Relaxed crystal structures

BaPtSi (P-6m2), relaxed in PBE:
{"group": "P-6m2", "cell": {"a": 4.192, "c": 5.094}, "sites": [["Ba", "1a", 0, 0, 0], ["Pt", "1d", "1/3", "2/3", 0.5], ["Si", "1f", "2/3", "1/3", 0.5]]}
